Relaxed structures from a DFT study of these cases:
- Sn in place of one Al atom in the top plane of the Al-terminated θ-CuAl2(001) surface
- Sn in place of one Al atom 2.3 Å below the Al-terminated θ-CuAl2(001) surface
- Sn in place of one Al atom 4.7 Å below the Al-terminated θ-CuAl2(001) surface

They can include metastable forms, forms that only their symmetry keeps from distorting, and reference structures, such as a clean host or a free molecule. Many lattices were held, and may come from another functional. Learned potentials proposed many of the starting structures, and made any amorphous part.

A slab (47 Al, 20 Cu and 1 Sn atoms), relaxed in rev-vdW-DF2 with the first 24 atoms held:
68
Lattice="8.5418 0 0 0 8.5418 0 0 0 25.7" pbc="T T F"
Al 2.135 0.783 5.5
Al 5.054 2.135 5.5
Al 7.758 2.135 5.5
Al 2.135 3.488 5.5
Al 6.406 5.054 5.5
Al 0.783 6.406 5.5
Al 3.488 6.406 5.5
Al 6.406 7.758 5.5
Cu 0 0 6.717
Cu 4.271 0 6.717
Cu 0 4.271 6.717
Cu 4.271 4.271 6.717
Al 6.406 0.783 7.934
Al 0.783 2.135 7.934
Al 3.488 2.135 7.934
Al 6.406 3.488 7.934
Al 2.135 5.054 7.934
Al 5.054 6.406 7.934
Al 7.758 6.406 7.934
Al 2.135 7.758 7.934
Cu 0 0 9.15
Cu 4.271 0 9.15
Cu 0 4.271 9.15
Cu 4.271 4.271 9.15
Al 2.133 0.775 10.363
Al 5.049 2.136 10.374
Al 7.762 2.136 10.361
Al 2.133 3.496 10.364
Al 6.404 5.049 10.357
Al 0.782 6.407 10.366
Al 3.496 6.407 10.353
Al 6.404 7.765 10.358
Cu 4.269 0.002 11.574
Cu 8.541 0.002 11.555
Cu 4.269 4.27 11.574
Cu 8.541 4.27 11.555
Al 0.779 2.135 12.743
Al 7.755 6.406 12.749
Al 6.406 0.774 12.757
Al 3.492 2.136 12.778
Al 6.407 3.5 12.757
Al 2.134 5.058 12.753
Al 5.042 6.407 12.768
Al 2.134 7.756 12.753
Cu 4.266 4.28 14.008
Cu 8.54 4.273 13.978
Cu 4.265 8.533 14.008
Cu 8.539 8.54 13.977
Al 7.753 2.135 15.135
Al 0.82 6.405 15.137
Al 2.123 0.785 15.153
Al 5.053 2.134 15.186
Al 2.124 3.486 15.153
Al 6.391 5.07 15.155
Al 6.392 7.741 15.155
Al 3.566 6.406 15.271
Cu 4.27 0.015 16.503
Cu 4.27 4.254 16.502
Cu 8.525 4.29 16.457
Cu 8.526 8.52 16.456
Al 6.427 0.826 17.449
Al 3.346 2.135 17.429
Al 6.426 3.438 17.448
Al 7.588 6.405 17.376
Al 0.713 2.134 17.488
Al 2.089 5.075 17.453
Al 2.09 7.737 17.456
Sn 4.756 6.405 18.161

A slab (47 Al, 20 Cu and 1 Sn atoms), relaxed in rev-vdW-DF2 with the first 24 atoms held:
68
Lattice="8.5418 0 0 0 8.5418 0 0 0 25.7" pbc="T T F"
Al 2.135 0.783 5.5
Al 5.054 2.135 5.5
Al 7.758 2.135 5.5
Al 2.135 3.488 5.5
Al 6.406 5.054 5.5
Al 0.783 6.406 5.5
Al 3.488 6.406 5.5
Al 6.406 7.758 5.5
Cu 0 0 6.717
Cu 4.271 0 6.717
Cu 0 4.271 6.717
Cu 4.271 4.271 6.717
Al 6.406 0.783 7.934
Al 0.783 2.135 7.934
Al 3.488 2.135 7.934
Al 6.406 3.488 7.934
Al 2.135 5.054 7.934
Al 5.054 6.406 7.934
Al 7.758 6.406 7.934
Al 2.135 7.758 7.934
Cu 0 0 9.15
Cu 4.271 0 9.15
Cu 0 4.271 9.15
Cu 4.271 4.271 9.15
Al 2.125 0.779 10.355
Al 5.047 2.135 10.369
Al 7.761 2.135 10.373
Al 2.125 3.49 10.354
Al 6.403 5.046 10.36
Al 0.773 6.407 10.379
Al 3.484 6.407 10.35
Al 6.403 7.768 10.36
Cu 4.267 0.005 11.564
Cu 8.526 0 11.581
Cu 4.266 4.266 11.563
Cu 8.526 4.271 11.58
Al 3.47 2.136 12.749
Al 2.126 5.031 12.714
Al 5.01 6.407 12.744
Al 7.695 6.407 12.716
Al 2.127 7.785 12.716
Al 6.383 0.782 12.77
Al 0.766 2.136 12.775
Al 6.383 3.489 12.768
Cu 4.237 0.008 13.995
Cu 8.493 0.059 14.028
Cu 8.493 4.214 14.025
Cu 4.235 4.266 13.992
Al 2.128 0.803 15.203
Al 5.03 2.139 15.17
Al 2.127 3.468 15.202
Al 6.362 5.045 15.202
Sn 0.858 6.408 15.209
Al 3.625 6.409 15.191
Al 6.363 7.77 15.211
Al 7.736 2.138 15.25
Cu 4.234 4.277 16.499
Cu 4.238 8.537 16.504
Cu 8.503 0.03 16.616
Cu 8.509 4.241 16.611
Al 6.341 0.842 17.499
Al 0.907 2.134 17.502
Al 3.537 2.136 17.531
Al 6.342 3.467 17.51
Al 2.147 5.039 17.605
Al 4.959 6.404 17.579
Al 7.599 6.404 17.551
Al 2.147 7.78 17.609

A slab (47 Al, 20 Cu and 1 Sn atoms), relaxed in rev-vdW-DF2 with the first 24 atoms held:
68
Lattice="8.5418 0 0 0 8.5418 0 0 0 25.7" pbc="T T F"
Al 2.135 0.783 5.5
Al 5.054 2.135 5.5
Al 7.758 2.135 5.5
Al 2.135 3.488 5.5
Al 6.406 5.054 5.5
Al 0.783 6.406 5.5
Al 3.488 6.406 5.5
Al 6.406 7.758 5.5
Cu 0 0 6.717
Cu 4.271 0 6.717
Cu 0 4.271 6.717
Cu 4.271 4.271 6.717
Al 6.406 0.783 7.934
Al 0.783 2.135 7.934
Al 3.488 2.135 7.934
Al 6.406 3.488 7.934
Al 2.135 5.054 7.934
Al 5.054 6.406 7.934
Al 7.758 6.406 7.934
Al 2.135 7.758 7.934
Cu 0 0 9.15
Cu 4.271 0 9.15
Cu 0 4.271 9.15
Cu 4.271 4.271 9.15
Al 3.481 6.407 10.349
Al 2.127 0.78 10.354
Al 5.05 2.136 10.364
Al 7.763 2.136 10.376
Al 2.127 3.491 10.356
Al 6.406 5.046 10.363
Al 0.771 6.406 10.377
Al 6.406 7.766 10.364
Cu 4.271 0.006 11.56
Cu 8.532 0.001 11.581
Cu 4.271 4.267 11.561
Cu 8.532 4.27 11.581
Al 3.474 2.137 12.742
Al 2.131 5.033 12.715
Al 5.024 6.408 12.731
Al 7.71 6.406 12.724
Al 2.132 7.783 12.716
Al 6.391 0.783 12.765
Al 0.771 2.137 12.779
Al 6.392 3.488 12.766
Cu 4.246 0.009 13.986
Cu 8.503 0.057 14.029
Cu 8.502 4.217 14.03
Cu 4.245 4.265 13.987
Al 2.137 0.805 15.197
Al 5.047 2.137 15.158
Al 2.135 3.471 15.198
Al 6.369 5.047 15.201
Sn 0.87 6.408 15.223
Al 3.635 6.409 15.178
Al 6.371 7.771 15.202
Al 7.754 2.137 15.262
Cu 4.244 4.278 16.487
Cu 4.246 8.541 16.486
Cu 8.514 0.027 16.623
Cu 8.513 4.247 16.624
Al 6.346 0.822 17.501
Al 0.934 2.138 17.501
Al 3.565 2.138 17.525
Al 6.344 3.45 17.499
Al 7.552 6.408 17.536
Al 2.164 5.032 17.61
Al 4.909 6.41 17.594
Al 2.166 7.789 17.61

A slab (47 Al, 20 Cu and 1 Sn atoms), relaxed in rev-vdW-DF2 with the first 24 atoms held:
68
Lattice="8.5418 0 0 0 8.5418 0 0 0 25.7" pbc="T T F"
Al 2.135 0.783 5.5
Al 5.054 2.135 5.5
Al 7.758 2.135 5.5
Al 2.135 3.488 5.5
Al 6.406 5.054 5.5
Al 0.783 6.406 5.5
Al 3.488 6.406 5.5
Al 6.406 7.758 5.5
Cu 0 0 6.717
Cu 4.271 0 6.717
Cu 0 4.271 6.717
Cu 4.271 4.271 6.717
Al 6.406 0.783 7.934
Al 0.783 2.135 7.934
Al 3.488 2.135 7.934
Al 6.406 3.488 7.934
Al 2.135 5.054 7.934
Al 5.054 6.406 7.934
Al 7.758 6.406 7.934
Al 2.135 7.758 7.934
Cu 0 0 9.15
Cu 4.271 0 9.15
Cu 0 4.271 9.15
Cu 4.271 4.271 9.15
Al 6.399 5.019 10.327
Al 0.828 6.406 10.333
Al 6.4 7.796 10.327
Al 2.154 0.777 10.375
Al 5.048 2.135 10.374
Al 7.766 2.135 10.372
Al 2.154 3.494 10.374
Al 3.523 6.406 10.369
Cu 0.035 0.049 11.572
Cu 4.294 0.008 11.588
Cu 0.035 4.22 11.572
Cu 4.294 4.262 11.588
Al 6.411 0.804 12.794
Al 0.816 2.134 12.789
Al 3.525 2.134 12.794
Al 6.411 3.463 12.791
Al 2.166 5.033 12.79
Al 4.887 6.405 12.796
Sn 7.652 6.405 12.786
Al 2.166 7.777 12.789
Cu 0.039 0.045 14.048
Cu 4.301 0.003 14.049
Cu 0.04 4.223 14.048
Cu 4.301 4.265 14.049
Al 2.17 0.78 15.225
Al 5.065 2.134 15.237
Al 7.765 2.134 15.225
Al 2.17 3.486 15.226
Al 0.845 6.405 15.247
Al 6.415 5.021 15.279
Al 3.539 6.405 15.257
Al 6.415 7.783 15.279
Cu 0.031 4.273 16.541
Cu 0.03 8.534 16.541
Cu 4.299 0.004 16.571
Cu 4.295 4.261 16.571
Al 6.445 0.829 17.532
Al 0.828 2.132 17.508
Al 3.45 2.132 17.523
Al 6.442 3.445 17.537
Al 2.163 5.09 17.525
Al 5.126 6.403 17.542
Al 7.759 6.404 17.515
Al 2.165 7.726 17.528
